Relaxed point defects in Th3Ni3Sb4 (I-43d)

Each is one defect in a periodic cell, named by the atoms that it adds and removes. Nearby atoms may have rearranged, and its site needn't be the most stable one. Unless it was free, the lattice is the bulk crystal's, which may come from another functional.

Th in place of one Ni atom (Ni17Sb24Th19, charge +1, atomic moments summing to 2 μB), loosely relaxed in r2SCAN:
60
Lattice="0 0 -9.617 0 9.617 0 14.4255 4.8085 -4.8085" pbc="T T T"
Sb 13.659 8.836 -13.653
Th 14.421 12.013 -13.227
Sb 11.268 12.797 -12.783
Th 8.391 4.808 -12.028
Ni 13.233 4.808 -12.025
Th 10.859 9.611 -12.038
Sb 11.269 6.434 -11.27
Sb 7.966 7.983 -11.204
Th 4.74 7.207 -10.866
Ni 9.602 12.071 -10.906
Sb 5.514 4.057 -10.398
Sb 3.994 10.379 -10.393
Sb 13.665 10.392 -10.415
Th 7.14 10.941 -9.779
Ni 7.201 5.939 -9.679
Ni 12.096 8.38 -9.663
Th 2.365 3.608 -9.617
Ni 2.391 8.405 -9.633
Th 12.066 13.267 -9.64
Sb 10.613 10.506 -9.031
Sb 8.817 3.97 -8.852
Sb 0.771 0.762 -8.849
Ni 4.722 2.434 -8.454
Th 9.651 7.051 -8.541
Sb 6.226 7.83 -8.081
Sb 3.121 6.436 -7.992
Sb 12.797 6.444 -7.971
Ni 1.178 4.806 -7.228
Th 5.898 4.81 -7.218
Ni 10.787 4.805 -7.219
Th 3.56 9.618 -7.217
Th 13.214 9.622 -7.225
Th 8.412 9.664 -7.25
Sb 12.798 12.793 -6.464
Sb 3.119 3.191 -6.449
Sb 6.198 11.421 -6.341
Th 0.004 2.409 -6.022
Ni 4.729 7.179 -5.982
Th 9.661 12.183 -5.896
Sb 8.816 5.645 -5.591
Sb 0.778 8.845 -5.593
Sb 10.576 8.74 -5.433
Ni 2.388 1.211 -4.805
Ni 7.215 3.685 -4.754
Th 2.374 5.993 -4.814
Th 12.059 5.967 -4.793
Ni 12.089 10.852 -4.787
Th 7.144 8.285 -4.67
Sb 5.513 5.558 -4.03
Sb 3.987 8.856 -4.045
Th 4.734 2.413 -3.562
Ni 0.007 7.211 -3.623
Ni 9.594 7.161 -3.536
Sb 1.585 3.169 -3.175
Sb 7.967 11.249 -3.238
Ni 3.552 4.803 -2.404
Th 1.17 9.609 -2.407
Ni 5.996 9.618 -2.418
Sb 1.591 6.432 -1.638
Ni 0.002 2.397 -1.196

Sb in place of one Ni atom (Ni17Sb25Th18, charge +2, atomic moments summing to 0.7 μB), loosely relaxed in r2SCAN:
60
Lattice="0 0 -9.617 0 9.617 0 14.4255 4.8085 -4.8085" pbc="T T T"
Sb 13.615 8.825 -13.664
Th 14.421 12.018 -13.226
Sb 11.233 12.794 -12.755
Th 8.381 4.813 -12.031
Ni 13.227 4.794 -12.028
Th 10.805 9.619 -12.022
Sb 11.251 6.441 -11.301
Sb 7.967 7.996 -11.218
Th 4.75 7.205 -10.87
Ni 9.573 12.003 -10.814
Sb 5.55 4.056 -10.392
Sb 3.989 10.378 -10.401
Sb 13.629 10.402 -10.407
Ni 12.072 8.35 -9.653
Th 7.123 10.882 -9.69
Th 2.375 3.607 -9.613
Ni 7.214 5.995 -9.627
Ni 2.391 8.401 -9.624
Th 12.065 13.281 -9.623
Sb 10.703 10.455 -9.011
Sb 0.763 0.761 -8.851
Sb 8.812 3.987 -8.846
Ni 4.755 2.411 -8.47
Th 9.674 7.087 -8.537
Sb 3.163 6.435 -7.998
Sb 12.822 6.437 -7.984
Sb 6.195 7.854 -8.049
Ni 1.175 4.803 -7.222
Th 5.947 4.794 -7.207
Ni 10.802 4.822 -7.223
Th 3.519 9.621 -7.216
Th 13.278 9.62 -7.231
Sb 8.567 9.668 -7.233
Sb 12.809 12.791 -6.457
Sb 3.162 3.175 -6.445
Sb 6.15 11.35 -6.342
Th 0.01 2.411 -6.027
Ni 4.764 7.201 -5.973
Th 9.659 12.173 -5.92
Sb 8.82 5.654 -5.594
Sb 0.772 8.843 -5.587
Sb 10.662 8.776 -5.443
Ni 2.379 1.21 -4.807
Ni 7.237 3.642 -4.795
Th 12.061 5.931 -4.81
Th 2.382 5.983 -4.818
Ni 12.049 10.868 -4.803
Th 7.113 8.353 -4.727
Sb 5.538 5.562 -4.036
Sb 3.981 8.857 -4.041
Th 4.749 2.412 -3.572
Ni 0.023 7.214 -3.618
Ni 9.589 7.244 -3.616
Sb 1.602 3.165 -3.177
Sb 7.975 11.248 -3.208
Ni 3.575 4.795 -2.404
Th 1.182 9.609 -2.406
Ni 5.995 9.615 -2.415
Sb 1.612 6.432 -1.635
Ni 0.008 2.391 -1.196
